Relaxed structures from a DFT study of W on Ir's site at the 1/2⟨110⟩ edge dislocation in Ir (Fm-3m)

They can include metastable forms and reference structures, such as a clean host or a free molecule. Learned potentials proposed many of the starting structures, and made any amorphous part.

The defect in the dipole's cell (Ir743W), relaxed in PBEsol with the first 506 atoms held:
744
Lattice="42.242 0 0 0.0701 26.5451 2.3458 0 0 9.383" pbc="T T T"
Ir 19.674 1.133 0.743
Ir 2.668 1.22 0.73
Ir 16.853 1.278 0.72
Ir 5.489 1.352 0.706
Ir 8.315 1.439 0.677
Ir 11.181 1.449 0.669
Ir 14.026 1.4 0.69
Ir 28.224 7.383 0.734
Ir 30.926 7.353 0.733
Ir 33.63 7.372 0.733
Ir 36.332 7.435 0.734
Ir 25.526 7.457 0.736
Ir 39.026 7.532 0.736
Ir 22.84 7.565 0.741
Ir 41.702 7.654 0.747
Ir 22.484 0.992 0.763
Ir 42.103 1.085 0.75
Ir 20.177 7.7 0.76
Ir 2.107 7.796 0.775
Ir 17.555 7.863 0.803
Ir 4.707 7.96 0.83
Ir 7.276 8.044 0.896
Ir 9.841 8.022 0.949
Ir 12.414 8.031 0.931
Ir 14.977 8.009 0.867
Ir 6.8 3.602 1.431
Ir 9.733 3.622 1.377
Ir 12.665 3.618 1.392
Ir 23.969 3.109 1.533
Ir 21.181 3.238 1.515
Ir 40.616 3.198 1.523
Ir 1.162 3.329 1.503
Ir 18.383 3.382 1.49
Ir 3.962 3.468 1.474
Ir 15.565 3.534 1.456
Ir 26.924 9.634 1.507
Ir 29.598 9.582 1.502
Ir 32.273 9.576 1.502
Ir 34.949 9.616 1.505
Ir 24.257 9.728 1.515
Ir 37.622 9.698 1.511
Ir 40.283 9.813 1.522
Ir 0.686 9.95 1.541
Ir 21.604 9.854 1.529
Ir 21.813 16.566 1.547
Ir 18.97 10.005 1.554
Ir 3.313 10.1 1.57
Ir 5.931 10.223 1.606
Ir 13.737 10.248 1.623
Ir 16.351 10.158 1.589
Ir 8.541 10.271 1.633
Ir 11.137 10.272 1.638
Ir 0.492 16.664 1.564
Ir 19.172 16.71 1.567
Ir 3.149 16.787 1.577
Ir 16.514 16.827 1.579
Ir 5.818 16.881 1.584
Ir 8.494 16.936 1.588
Ir 11.169 16.945 1.59
Ir 13.844 16.908 1.586
Ir 8.284 5.759 2.011
Ir 11.192 5.761 1.983
Ir 14.15 5.728 2.069
Ir 17.116 5.632 2.23
Ir 5.264 5.703 2.182
Ir 30.916 5.138 2.314
Ir 25.435 5.249 2.306
Ir 28.178 5.171 2.312
Ir 33.652 5.159 2.313
Ir 36.393 5.227 2.308
Ir 39.138 5.327 2.3
Ir 22.684 5.359 2.296
Ir 41.892 5.447 2.288
Ir 19.923 5.49 2.277
Ir 2.424 5.579 2.26
Ir 25.635 11.898 2.285
Ir 22.99 12.017 2.301
Ir 38.904 11.98 2.296
Ir 41.544 12.115 2.315
Ir 20.355 12.164 2.323
Ir 1.937 12.261 2.339
Ir 20.597 18.867 2.339
Ir 21.048 25.434 2.341
Ir 1.424 25.523 2.329
Ir 4.221 25.648 2.309
Ir 18.241 25.573 2.321
Ir 7.017 25.749 2.291
Ir 15.44 25.696 2.301
Ir 9.823 25.798 2.282
Ir 12.638 25.779 2.285
Ir 17.726 12.317 2.352
Ir 4.569 12.395 2.368
Ir 15.094 12.433 2.383
Ir 7.204 12.476 2.398
Ir 9.835 12.503 2.415
Ir 12.462 12.49 2.409
Ir 1.739 18.95 2.353
Ir 17.926 18.993 2.353
Ir 4.428 19.056 2.357
Ir 7.128 19.131 2.358
Ir 15.235 19.091 2.356
Ir 9.832 19.166 2.358
Ir 12.534 19.152 2.358
Ir 6.901 1.404 3.036
Ir 12.611 1.437 3.022
Ir 9.741 1.451 3.015
Ir 21.08 1.062 3.099
Ir 1.263 1.153 3.086
Ir 18.266 1.205 3.077
Ir 4.078 1.289 3.065
Ir 15.44 1.345 3.052
Ir 26.874 7.415 3.08
Ir 29.575 7.362 3.079
Ir 32.278 7.357 3.079
Ir 34.981 7.399 3.079
Ir 24.181 7.507 3.083
Ir 37.68 7.48 3.08
Ir 21.505 7.63 3.094
Ir 40.367 7.59 3.086
Ir 0.788 7.722 3.104
Ir 18.86 7.777 3.123
Ir 3.413 7.877 3.145
Ir 21.742 14.33 3.109
Ir 0.554 14.429 3.126
Ir 19.109 14.479 3.132
Ir 3.196 14.561 3.144
Ir 16.465 14.604 3.149
Ir 19.435 21.139 3.143
Ir 2.979 21.211 3.135
Ir 5.723 21.307 3.128
Ir 13.938 21.339 3.125
Ir 16.682 21.254 3.132
Ir 8.463 21.368 3.123
Ir 11.2 21.38 3.123
Ir 16.264 7.949 3.179
Ir 5.994 8.019 3.209
Ir 13.695 8.034 3.247
Ir 5.849 14.661 3.157
Ir 8.505 14.715 3.168
Ir 11.159 14.723 3.171
Ir 13.813 14.687 3.163
Ir 8.557 8.041 3.273
Ir 11.129 8.018 3.297
Ir 8.262 3.624 3.741
Ir 11.193 3.619 3.722
Ir 19.783 3.308 3.849
Ir 2.56 3.398 3.836
Ir 5.374 3.54 3.803
Ir 16.979 3.456 3.82
Ir 14.134 3.597 3.773
Ir 28.261 9.602 3.85
Ir 30.936 9.573 3.847
Ir 33.611 9.59 3.849
Ir 25.36 3.052 3.886
Ir 39.225 3.137 3.877
Ir 22.576 3.172 3.871
Ir 42.009 3.262 3.859
Ir 25.59 9.676 3.856
Ir 36.286 9.652 3.853
Ir 22.928 9.787 3.867
Ir 38.954 9.752 3.861
Ir 20.285 9.927 3.886
Ir 41.608 9.879 3.876
Ir 2.001 10.024 3.9
Ir 17.659 10.085 3.916
Ir 4.623 10.17 3.934
Ir 20.495 16.641 3.904
Ir 1.818 16.728 3.917
Ir 4.482 16.838 3.927
Ir 17.845 16.773 3.92
Ir 7.156 16.914 3.933
Ir 9.832 16.946 3.935
Ir 12.507 16.933 3.934
Ir 15.18 16.873 3.929
Ir 1.507 23.342 3.911
Ir 20.944 23.258 3.926
Ir 18.154 23.39 3.906
Ir 4.286 23.459 3.897
Ir 7.058 23.548 3.886
Ir 15.374 23.501 3.892
Ir 9.83 23.593 3.882
Ir 12.601 23.575 3.884
Ir 15.043 10.213 3.953
Ir 7.238 10.257 3.968
Ir 9.84 10.274 3.984
Ir 12.435 10.265 3.979
Ir 9.744 5.763 4.33
Ir 6.777 5.737 4.43
Ir 12.648 5.752 4.35
Ir 15.676 5.691 4.517
Ir 24.061 5.301 4.647
Ir 37.765 5.274 4.65
Ir 21.305 5.423 4.634
Ir 40.514 5.385 4.641
Ir 1.031 5.513 4.623
Ir 3.833 5.646 4.58
Ir 18.526 5.561 4.604
Ir 24.311 11.953 4.638
Ir 5.619 25.703 4.646
Ir 14.04 25.745 4.637
Ir 8.418 25.781 4.63
Ir 11.232 25.798 4.628
Ir 29.547 5.148 4.66
Ir 32.284 5.142 4.66
Ir 26.807 5.205 4.655
Ir 35.022 5.188 4.657
Ir 40.225 12.045 4.651
Ir 21.671 12.089 4.657
Ir 0.62 12.187 4.672
Ir 19.04 12.241 4.683
Ir 3.253 12.332 4.699
Ir 5.886 12.443 4.729
Ir 16.41 12.382 4.713
Ir 13.778 12.468 4.744
Ir 19.265 18.933 4.693
Ir 3.081 19.006 4.701
Ir 16.582 19.046 4.701
Ir 5.777 19.098 4.703
Ir 13.885 19.127 4.703
Ir 8.48 19.154 4.704
Ir 11.183 19.165 4.704
Ir 22.454 25.363 4.698
Ir 19.644 25.504 4.677
Ir 42.266 25.457 4.684
Ir 2.823 25.587 4.665
Ir 16.84 25.638 4.656
Ir 8.52 12.495 4.755
Ir 11.148 12.501 4.761
Ir 19.675 1.132 5.434
Ir 42.103 1.085 5.442
Ir 2.668 1.22 5.422
Ir 16.853 1.279 5.411
Ir 5.489 1.353 5.398
Ir 8.315 1.439 5.369
Ir 11.181 1.449 5.36
Ir 14.027 1.4 5.381
Ir 28.224 7.383 5.425
Ir 30.926 7.353 5.424
Ir 33.63 7.372 5.425
Ir 36.332 7.435 5.425
Ir 25.526 7.457 5.427
Ir 39.026 7.532 5.428
Ir 22.84 7.565 5.433
Ir 41.702 7.653 5.439
Ir 23.057 14.252 5.441
Ir 22.484 0.992 5.455
Ir 20.177 7.7 5.451
Ir 2.107 7.796 5.467
Ir 17.555 7.863 5.494
Ir 4.706 7.96 5.521
Ir 20.427 14.406 5.467
Ir 41.478 14.357 5.46
Ir 1.874 14.498 5.481
Ir 17.789 14.546 5.487
Ir 4.521 14.617 5.497
Ir 7.177 14.694 5.509
Ir 9.832 14.725 5.517
Ir 12.485 14.711 5.514
Ir 15.139 14.652 5.502
Ir 20.814 21.075 5.497
Ir 1.604 21.155 5.486
Ir 18.057 21.2 5.483
Ir 4.352 21.263 5.477
Ir 7.094 21.343 5.471
Ir 15.309 21.3 5.474
Ir 9.832 21.38 5.468
Ir 12.568 21.366 5.469
Ir 7.276 8.044 5.588
Ir 9.841 8.022 5.641
Ir 12.414 8.031 5.622
Ir 14.977 8.009 5.559
Ir 15.564 3.534 6.148
Ir 6.8 3.602 6.122
Ir 9.733 3.622 6.068
Ir 12.665 3.618 6.084
Ir 23.969 3.109 6.225
Ir 21.181 3.238 6.207
Ir 40.616 3.198 6.214
Ir 1.162 3.329 6.194
Ir 18.384 3.381 6.181
Ir 3.962 3.468 6.166
Ir 26.924 9.634 6.198
Ir 29.598 9.582 6.194
Ir 32.273 9.576 6.193
Ir 34.949 9.616 6.197
Ir 24.257 9.728 6.206
Ir 37.622 9.698 6.203
Ir 40.283 9.813 6.213
Ir 0.686 9.95 6.232
Ir 21.604 9.854 6.221
Ir 18.97 10.005 6.245
Ir 21.813 16.566 6.238
Ir 2.897 23.403 6.249
Ir 16.763 23.449 6.244
Ir 5.673 23.508 6.236
Ir 13.988 23.544 6.232
Ir 8.444 23.577 6.229
Ir 11.215 23.592 6.228
Ir 3.313 10.1 6.262
Ir 5.931 10.223 6.298
Ir 13.737 10.248 6.314
Ir 16.351 10.158 6.28
Ir 8.541 10.271 6.324
Ir 11.137 10.272 6.33
Ir 0.492 16.664 6.256
Ir 19.172 16.71 6.259
Ir 3.149 16.787 6.269
Ir 16.514 16.827 6.271
Ir 5.818 16.881 6.276
Ir 8.494 16.936 6.28
Ir 11.169 16.945 6.281
Ir 13.844 16.908 6.277
Ir 19.548 23.326 6.261
Ir 8.284 5.759 6.702
Ir 11.192 5.761 6.675
Ir 14.15 5.728 6.76
Ir 17.116 5.632 6.922
Ir 5.264 5.703 6.873
Ir 30.916 5.138 7.006
Ir 25.435 5.249 6.998
Ir 28.178 5.17 7.004
Ir 33.652 5.159 7.005
Ir 36.393 5.227 7
Ir 39.138 5.327 6.992
Ir 22.684 5.359 6.987
Ir 41.892 5.447 6.98
Ir 19.923 5.49 6.968
Ir 2.424 5.579 6.952
Ir 25.635 11.898 6.976
Ir 22.99 12.017 6.993
Ir 38.904 11.98 6.988
Ir 41.544 12.115 7.006
Ir 20.355 12.164 7.015
Ir 1.936 12.261 7.031
Ir 17.726 12.317 7.043
Ir 20.597 18.867 7.031
Ir 1.739 18.95 7.044
Ir 17.926 18.993 7.044
Ir 4.428 19.056 7.048
Ir 7.128 19.131 7.049
Ir 15.235 19.091 7.048
Ir 9.832 19.166 7.05
Ir 12.534 19.152 7.049
Ir 21.048 25.434 7.033
Ir 1.424 25.523 7.02
Ir 4.221 25.648 7.001
Ir 18.241 25.573 7.013
Ir 7.017 25.749 6.983
Ir 15.441 25.696 6.992
Ir 9.823 25.798 6.973
Ir 12.638 25.779 6.977
Ir 4.569 12.395 7.059
Ir 15.094 12.433 7.075
Ir 7.204 12.476 7.089
Ir 9.835 12.503 7.106
Ir 12.462 12.49 7.101
Ir 15.44 1.345 7.743
Ir 6.901 1.405 7.728
Ir 12.611 1.437 7.714
Ir 9.741 1.451 7.706
Ir 21.08 1.062 7.791
Ir 1.264 1.153 7.778
Ir 18.266 1.205 7.769
Ir 4.078 1.289 7.756
Ir 26.874 7.415 7.772
Ir 29.575 7.362 7.77
Ir 32.278 7.357 7.77
Ir 34.981 7.399 7.771
Ir 24.181 7.507 7.775
Ir 37.68 7.48 7.772
Ir 21.505 7.63 7.786
Ir 40.367 7.59 7.777
Ir 0.788 7.722 7.796
Ir 18.86 7.777 7.815
Ir 3.413 7.877 7.837
Ir 21.742 14.33 7.801
Ir 0.554 14.429 7.817
Ir 19.109 14.479 7.824
Ir 3.196 14.561 7.835
Ir 16.465 14.604 7.841
Ir 5.849 14.661 7.849
Ir 19.435 21.139 7.835
Ir 2.979 21.211 7.827
Ir 5.723 21.307 7.819
Ir 13.938 21.339 7.817
Ir 16.682 21.254 7.824
Ir 8.463 21.368 7.815
Ir 11.2 21.38 7.814
Ir 16.264 7.949 7.87
Ir 5.994 8.019 7.9
Ir 13.695 8.034 7.938
Ir 8.505 14.715 7.86
Ir 11.159 14.723 7.863
Ir 13.813 14.687 7.855
Ir 8.558 8.041 7.964
Ir 11.129 8.018 7.988
Ir 8.262 3.625 8.433
Ir 11.194 3.619 8.413
Ir 19.783 3.308 8.541
Ir 2.56 3.398 8.527
Ir 5.374 3.54 8.494
Ir 16.979 3.456 8.511
Ir 14.134 3.597 8.465
Ir 28.261 9.602 8.542
Ir 30.935 9.573 8.539
Ir 33.611 9.59 8.54
Ir 25.59 9.676 8.547
Ir 36.286 9.652 8.545
Ir 25.359 3.052 8.578
Ir 39.225 3.137 8.568
Ir 22.576 3.172 8.562
Ir 42.009 3.262 8.551
Ir 22.928 9.787 8.558
Ir 38.954 9.752 8.553
Ir 20.285 9.927 8.577
Ir 41.608 9.879 8.567
Ir 2.001 10.024 8.591
Ir 17.659 10.085 8.608
Ir 4.623 10.17 8.625
Ir 15.043 10.213 8.644
Ir 20.495 16.641 8.596
Ir 1.818 16.728 8.609
Ir 4.482 16.838 8.619
Ir 17.845 16.773 8.612
Ir 7.156 16.914 8.624
Ir 9.832 16.946 8.627
Ir 12.507 16.933 8.625
Ir 15.18 16.873 8.62
Ir 1.507 23.342 8.603
Ir 20.944 23.258 8.617
Ir 18.154 23.39 8.598
Ir 4.286 23.459 8.588
Ir 7.058 23.548 8.577
Ir 15.374 23.501 8.583
Ir 9.83 23.593 8.574
Ir 12.601 23.575 8.575
Ir 7.238 10.257 8.659
Ir 9.84 10.274 8.675
Ir 12.435 10.265 8.671
Ir 9.744 5.764 9.022
Ir 12.648 5.752 9.041
Ir 6.776 5.737 9.122
Ir 15.676 5.691 9.209
Ir 26.807 5.205 9.347
Ir 35.022 5.188 9.348
Ir 24.061 5.301 9.339
Ir 37.765 5.274 9.342
Ir 21.305 5.423 9.326
Ir 40.515 5.385 9.332
Ir 1.031 5.513 9.315
Ir 3.833 5.646 9.271
Ir 18.526 5.561 9.295
Ir 24.311 11.953 9.33
Ir 40.225 12.045 9.342
Ir 21.671 12.089 9.349
Ir 16.84 25.638 9.348
Ir 5.619 25.703 9.337
Ir 14.04 25.745 9.329
Ir 8.418 25.781 9.322
Ir 11.232 25.798 9.319
Ir 29.547 5.148 9.351
Ir 32.284 5.142 9.352
Ir 0.62 12.187 9.363
Ir 19.04 12.241 9.374
Ir 3.253 12.332 9.39
Ir 5.886 12.443 9.421
Ir 16.41 12.382 9.404
Ir 8.52 12.495 9.446
Ir 13.777 12.468 9.436
Ir 19.265 18.933 9.385
Ir 3.081 19.006 9.393
Ir 16.582 19.046 9.392
Ir 5.777 19.098 9.395
Ir 13.885 19.127 9.395
Ir 8.48 19.154 9.395
Ir 11.183 19.165 9.395
Ir 22.454 25.363 9.389
Ir 19.644 25.504 9.369
Ir 42.266 25.457 9.375
Ir 2.823 25.587 9.356
Ir 11.148 12.501 9.452
Ir 23.057 14.252 10.132
Ir 20.427 14.406 10.159
Ir 41.478 14.357 10.152
Ir 1.874 14.498 10.172
Ir 17.789 14.546 10.179
Ir 4.521 14.617 10.188
Ir 7.177 14.694 10.201
Ir 9.832 14.725 10.209
Ir 12.485 14.711 10.206
Ir 15.139 14.652 10.194
Ir 20.814 21.075 10.189
Ir 1.604 21.155 10.178
Ir 18.057 21.2 10.175
Ir 4.352 21.263 10.168
Ir 7.094 21.343 10.162
Ir 15.309 21.3 10.166
Ir 9.832 21.38 10.16
Ir 12.568 21.366 10.161
Ir 2.897 23.403 10.941
Ir 16.763 23.449 10.936
Ir 5.673 23.508 10.928
Ir 13.988 23.544 10.924
Ir 8.444 23.577 10.92
Ir 11.215 23.592 10.92
Ir 19.548 23.326 10.952
Ir 30.89 0.722 0.81
Ir 33.707 0.746 0.805
Ir 28.082 0.764 0.803
Ir 36.504 0.83 0.788
Ir 25.281 0.862 0.784
Ir 39.303 0.953 0.768
Ir 26.749 3 1.546
Ir 37.831 3.074 1.537
Ir 27.054 16.294 1.477
Ir 29.665 16.257 1.452
Ir 32.256 16.261 1.459
Ir 34.856 16.273 1.469
Ir 24.437 16.409 1.514
Ir 37.476 16.369 1.506
Ir 40.098 16.521 1.541
Ir 29.517 2.941 1.555
Ir 32.291 2.927 1.558
Ir 35.064 2.984 1.551
Ir 30.964 18.556 2.114
Ir 25.827 18.548 2.247
Ir 28.395 18.48 2.17
Ir 33.548 18.512 2.157
Ir 36.105 18.511 2.232
Ir 28.289 11.823 2.271
Ir 30.943 11.795 2.264
Ir 33.597 11.811 2.268
Ir 36.253 11.872 2.281
Ir 23.235 18.714 2.306
Ir 38.684 18.674 2.298
Ir 41.316 18.821 2.336
Ir 40.865 25.391 2.348
Ir 29.484 25.095 2.418
Ir 32.387 25.084 2.435
Ir 35.251 25.145 2.395
Ir 26.685 25.154 2.392
Ir 38.045 25.246 2.367
Ir 23.858 25.293 2.365
Ir 29.637 14.026 3.025
Ir 32.263 14.022 3.021
Ir 27.005 14.074 3.047
Ir 34.895 14.053 3.041
Ir 26.68 0.808 3.141
Ir 35.108 0.782 3.146
Ir 23.883 0.925 3.12
Ir 37.903 0.889 3.126
Ir 40.701 1.018 3.106
Ir 37.53 14.143 3.073
Ir 24.372 14.18 3.079
Ir 40.162 14.283 3.101
Ir 0.229 21.094 3.146
Ir 29.484 0.741 3.158
Ir 32.304 0.72 3.154
Ir 36.924 20.824 3.204
Ir 25.017 20.867 3.227
Ir 22.197 21.005 3.163
Ir 39.71 20.966 3.173
Ir 27.99 20.779 3.372
Ir 30.962 20.773 3.463
Ir 33.772 20.774 3.451
Ir 33.552 16.244 3.811
Ir 25.746 16.341 3.841
Ir 28.36 16.265 3.807
Ir 30.959 16.25 3.799
Ir 36.166 16.312 3.833
Ir 30.907 2.927 3.901
Ir 28.132 2.967 3.9
Ir 33.676 2.95 3.9
Ir 36.448 3.026 3.892
Ir 38.784 16.446 3.871
Ir 23.127 16.487 3.877
Ir 41.414 16.594 3.9
Ir 40.964 23.215 3.931
Ir 29.467 22.899 4.036
Ir 35.335 22.916 3.981
Ir 26.569 22.964 3.989
Ir 23.74 23.113 3.953
Ir 38.162 23.075 3.958
Ir 32.381 22.922 4.094
Ir 29.676 18.502 4.478
Ir 32.251 18.495 4.48
Ir 34.812 18.484 4.528
Ir 29.616 11.803 4.612
Ir 32.269 11.797 4.61
Ir 34.926 11.835 4.62
Ir 26.962 11.855 4.623
Ir 37.58 11.92 4.634
Ir 27.111 18.497 4.556
Ir 24.536 18.625 4.623
Ir 37.382 18.589 4.617
Ir 39.993 18.749 4.667
Ir 21.923 18.795 4.672
Ir 0.402 18.888 4.692
Ir 25.273 25.219 4.72
Ir 36.634 25.178 4.729
Ir 39.459 25.322 4.702
Ir 28.101 25.108 4.757
Ir 30.927 25.076 4.77
Ir 33.83 25.082 4.753
Ir 28.321 14.043 5.378
Ir 30.95 14.018 5.367
Ir 33.578 14.029 5.376
Ir 25.688 14.118 5.41
Ir 36.213 14.091 5.401
Ir 38.846 14.21 5.433
Ir 30.898 0.72 5.503
Ir 33.705 0.744 5.498
Ir 28.081 0.766 5.496
Ir 36.502 0.828 5.481
Ir 25.282 0.864 5.477
Ir 39.302 0.954 5.461
Ir 23.597 20.934 5.528
Ir 38.302 20.898 5.542
Ir 41.094 21.03 5.499
Ir 35.486 20.773 5.629
Ir 26.51 20.819 5.654
Ir 29.422 20.762 5.782
Ir 32.35 20.76 5.805
Ir 32.254 16.246 6.148
Ir 29.66 16.255 6.146
Ir 29.52 2.938 6.246
Ir 32.292 2.931 6.248
Ir 26.745 3.005 6.239
Ir 35.062 2.983 6.242
Ir 37.835 3.078 6.23
Ir 27.053 16.292 6.168
Ir 34.859 16.274 6.162
Ir 24.437 16.409 6.205
Ir 37.475 16.369 6.198
Ir 40.097 16.52 6.232
Ir 25.149 23.036 6.312
Ir 36.751 23.004 6.327
Ir 39.565 23.144 6.288
Ir 22.341 23.187 6.283
Ir 0.116 23.28 6.266
Ir 28.012 22.928 6.377
Ir 30.907 22.896 6.416
Ir 33.906 22.865 6.375
Ir 30.959 18.509 6.807
Ir 33.536 18.48 6.836
Ir 25.826 18.548 6.936
Ir 28.391 18.48 6.871
Ir 36.099 18.511 6.929
Ir 28.29 11.826 6.963
Ir 30.943 11.796 6.955
Ir 33.597 11.812 6.959
Ir 36.253 11.874 6.973
Ir 23.237 18.716 6.998
Ir 38.683 18.669 6.989
Ir 41.314 18.822 7.029
Ir 40.861 25.389 7.039
Ir 29.518 25.085 7.12
Ir 32.392 25.076 7.087
Ir 35.217 25.117 7.095
Ir 26.681 25.161 7.083
Ir 23.865 25.29 7.055
Ir 38.054 25.253 7.062
Ir 29.636 14.027 7.717
Ir 32.264 14.019 7.715
Ir 27.004 14.073 7.739
Ir 34.897 14.053 7.733
Ir 29.488 0.734 7.843
Ir 32.302 0.725 7.848
Ir 26.681 0.808 7.832
Ir 35.104 0.781 7.832
Ir 23.883 0.926 7.811
Ir 37.902 0.889 7.815
Ir 40.701 1.018 7.797
Ir 37.531 14.142 7.764
Ir 24.372 14.18 7.771
Ir 40.162 14.283 7.793
Ir 0.229 21.094 7.836
Ir 36.856 20.828 7.943
Ir 25.001 20.865 7.901
Ir 22.197 21.006 7.856
Ir 39.707 20.961 7.855
Ir 33.835 20.746 8.118
Ir 28.022 20.781 8.106
Ir 30.923 20.752 8.149
Ir 30.959 16.239 8.493
Ir 25.745 16.343 8.532
Ir 28.358 16.262 8.501
Ir 33.555 16.25 8.5
Ir 36.168 16.308 8.527
Ir 30.905 2.926 8.593
Ir 28.133 2.966 8.589
Ir 33.678 2.95 8.592
Ir 36.448 3.027 8.581
Ir 38.786 16.443 8.562
Ir 23.127 16.489 8.569
Ir 41.414 16.594 8.591
Ir 23.74 23.115 8.643
Ir 38.162 23.068 8.65
Ir 40.962 23.214 8.621
Ir 35.313 22.916 8.703
Ir 26.563 22.962 8.68
Ir 29.487 22.905 8.765
Ir 32.394 22.877 8.757
Ir 32.256 18.55 9.129
Ir 27.114 18.498 9.247
Ir 29.678 18.481 9.18
Ir 34.821 18.471 9.233
Ir 29.617 11.804 9.304
Ir 32.27 11.797 9.303
Ir 34.924 11.837 9.312
Ir 26.962 11.857 9.316
Ir 37.58 11.921 9.326
Ir 24.539 18.631 9.317
Ir 37.39 18.583 9.305
Ir 21.922 18.794 9.363
Ir 39.994 18.75 9.359
Ir 0.405 18.887 9.383
Ir 28.095 25.106 9.445
Ir 25.273 25.219 9.415
Ir 36.634 25.177 9.417
Ir 39.457 25.32 9.397
Ir 30.958 25.072 9.464
Ir 33.803 25.08 9.452
Ir 28.322 14.043 10.072
Ir 30.952 14.023 10.06
Ir 33.578 14.035 10.067
Ir 25.688 14.119 10.101
Ir 36.214 14.089 10.094
Ir 38.847 14.21 10.125
Ir 23.593 20.937 10.223
Ir 38.332 20.889 10.217
Ir 41.096 21.03 10.191
Ir 26.418 20.806 10.308
Ir 35.301 20.786 10.411
W 32.379 20.737 10.492
Ir 29.526 20.758 10.487
Ir 25.142 23.042 11.008
Ir 36.749 22.983 11.006
Ir 39.566 23.146 10.98
Ir 22.34 23.188 10.975
Ir 0.115 23.281 10.957
Ir 27.99 22.896 11.051
Ir 30.998 22.894 11.102
Ir 33.809 22.887 11.087
